Relaxed crystal structures

InSe (P63/mmc), relaxed in LDA:
{"group": "P6_3/mmc", "cell": {"a": 3.967, "c": 16.458}, "sites": [["In", "4f", "1/3", "2/3", 0.1667], ["Se", "4f", "1/3", "2/3", 0.5895]]}

Cu9In11Se20 (I-4), relaxed in r2SCAN:
{"group": "I-4", "cell": {"a": 13.111, "c": 11.824}, "sites": [["Cu", "2a", 0, 0, 0], ["Cu", "8g", 0.0997, 0.2923, 0.4892], ["Cu", "8g", 0.1029, 0.7992, 0.2512], ["In", "2b", 0, 0, 0.5], ["In", "2c", 0, 0.5, 0.25], ["In", "2d", 0, 0.5, 0.75], ["In", "8g", 0.0953, 0.8056, 0.7496], ["In", "8g", 0.1042, 0.2934, 0.0081], ["Se", "8g", 0.0337, 0.1412, 0.1297], ["Se", "8g", 0.0459, 0.6612, 0.3734], ["Se", "8g", 0.0643, 0.6633, 0.9007], ["Se", "8g", 0.064, 0.156, 0.6217], ["Se", "8g", 0.2438, 0.7462, 0.1304]]}
